Relaxed surfaces of CeMgSn (Pnma)

Miller indices refer to the conventional cell with roughly a = 7.7 Å, b = 4.6 Å, c = 9.0 Å. A slab's termination, or an adsorbate's site, needn't be the most stable one. Unless it was free, the lattice is the bulk crystal's, which may come from another functional.

A (210) slab (16 Ce, 16 Mg and 16 Sn atoms, net moment 18.9 μB), relaxed in PBEsol:
48
Lattice="8.9999 0 0 0 11.8933 0 0 0 26.0624" pbc="T T F"
Sn 3.342 2.848 7.838
Sn 1.158 8.795 7.838
Ce 1.701 5.689 8.147
Ce 2.799 11.636 8.147
Mg 0.488 2.196 8.425
Mg 4.012 8.143 8.425
Mg 5.03 5.14 8.661
Mg 8.469 11.087 8.661
Ce 6.023 1.767 9.245
Ce 7.477 7.714 9.245
Sn 7.927 4.469 9.372
Sn 5.573 10.416 9.372
Sn 1.109 0.415 10.792
Sn 3.391 6.361 10.792
Ce 2.871 3.215 10.991
Ce 1.629 9.162 10.991
Mg 0.559 5.808 11.403
Mg 3.941 11.754 11.403
Mg 8.409 2.572 11.695
Mg 5.091 8.519 11.695
Ce 6.106 5.168 12.114
Ce 7.394 11.114 12.114
Sn 5.557 1.999 12.411
Sn 7.943 7.945 12.411
Sn 1.057 3.948 13.652
Sn 3.443 9.895 13.652
Ce 1.606 0.779 13.949
Ce 2.894 6.725 13.949
Mg 3.909 3.374 14.368
Mg 0.591 9.321 14.368
Mg 5.059 0.139 14.66
Mg 8.441 6.085 14.66
Ce 7.371 2.731 15.071
Ce 6.129 8.678 15.071
Sn 5.609 5.532 15.27
Sn 7.89 11.479 15.27
Sn 3.427 1.477 16.691
Sn 1.073 7.424 16.691
Ce 1.523 4.179 16.817
Ce 2.977 10.126 16.817
Mg 0.53 0.806 17.401
Mg 3.969 6.753 17.401
Mg 4.988 3.75 17.638
Mg 8.512 9.697 17.638
Ce 6.201 0.258 17.915
Ce 7.299 6.204 17.915
Sn 7.842 3.099 18.224
Sn 5.658 9.045 18.224

A (101) slab (8 Ce, 8 Mg and 8 Sn atoms, net moment 9.6 μB), relaxed in PBEsol:
24
Lattice="4.5714 0 0 0 11.7837 0 0 0 25.3951" pbc="T T F"
Sn 1.143 8.914 7.917
Ce 3.429 11.266 7.918
Ce 1.143 5.7 8.155
Mg 3.429 3.153 8.361
Sn 1.143 1.484 9.009
Mg 3.429 8.146 9.387
Mg 1.143 10.573 10.383
Sn 3.429 5.39 10.468
Mg 1.143 3.732 11.039
Ce 3.429 1.161 11.437
Ce 1.143 7.271 11.759
Sn 3.429 9.686 11.91
Sn 1.143 2.098 13.485
Ce 3.429 4.513 13.636
Ce 1.143 10.622 13.958
Mg 3.429 8.052 14.356
Sn 1.143 6.394 14.927
Mg 3.429 1.211 15.012
Mg 1.143 3.638 16.008
Sn 3.429 10.3 16.386
Mg 1.143 8.631 17.034
Ce 3.429 6.084 17.24
Ce 1.143 0.517 17.477
Sn 3.429 2.869 17.479

A (111) slab (12 Ce, 12 Mg and 12 Sn atoms, net moment 15.9 μB), relaxed in PBEsol:
36
Lattice="8.8745 0 0 2.3548 9.8158 0 0 0 26.171" pbc="T T F"
Mg 1.889 5.495 7.827
Ce 7.518 4.516 8.22
Mg 5.195 1.956 8.424
Sn 4.48 4.843 8.93
Sn 5.839 9.659 9.168
Ce 1.931 2.643 9.411
Sn 7.781 1.77 9.741
Ce 2.843 8.702 9.751
Sn 9.154 6.659 9.957
Mg 8.37 9.424 10.637
Ce 6.042 6.836 10.928
Mg 2.79 5.577 11.183
Mg 8.467 4.214 11.401
Ce 5.153 2.974 11.604
Mg 2.819 0.406 11.889
Sn 2.091 3.185 12.62
Sn 3.538 8.018 12.756
Ce 8.411 1.028 12.896
Ce 9.338 7.224 13.275
Sn 5.336 0.233 13.415
Sn 6.784 5.067 13.551
Mg 6.056 7.846 14.282
Ce 3.721 5.277 14.567
Mg 9.282 4.037 14.77
Mg 6.084 2.675 14.988
Ce 2.832 1.415 15.243
Mg 2.859 8.644 15.534
Sn 8.595 1.593 16.214
Sn 9.968 6.482 16.43
Ce 8.386 9.365 16.42
Ce 6.943 5.608 16.76
Sn 5.391 8.408 17.003
Sn 4.394 3.409 17.241
Mg 3.679 6.296 17.747
Ce 1.356 3.736 17.951
Mg 6.985 2.757 18.344

A (001) slab (8 Ce, 8 Mg and 8 Sn atoms, net moment 9.5 μB), relaxed in PBEsol:
24
Lattice="4.5714 0 0 0 7.6065 0 0 0 32.3251" pbc="T T F"
Ce 1.143 3.85 7.941
Sn 3.429 1.728 8.368
Mg 3.429 6.423 8.798
Mg 1.143 1.131 9.967
Sn 1.143 5.86 10.566
Ce 3.429 3.646 10.98
Ce 3.429 7.483 12.276
Sn 1.143 2.078 12.857
Mg 1.143 5.001 13.328
Mg 3.429 2.652 14.498
Sn 3.429 5.594 14.971
Ce 1.143 0.193 15.553
Ce 1.143 3.996 16.772
Sn 3.429 1.791 17.354
Mg 3.429 6.455 17.827
Mg 1.143 1.197 18.997
Sn 1.143 5.882 19.469
Ce 3.429 3.68 20.049
Ce 3.429 7.449 21.345
Sn 1.143 2.057 21.76
Mg 1.143 4.934 22.358
Mg 3.429 2.62 23.527
Sn 3.429 5.531 23.957
Ce 1.143 0.046 24.384
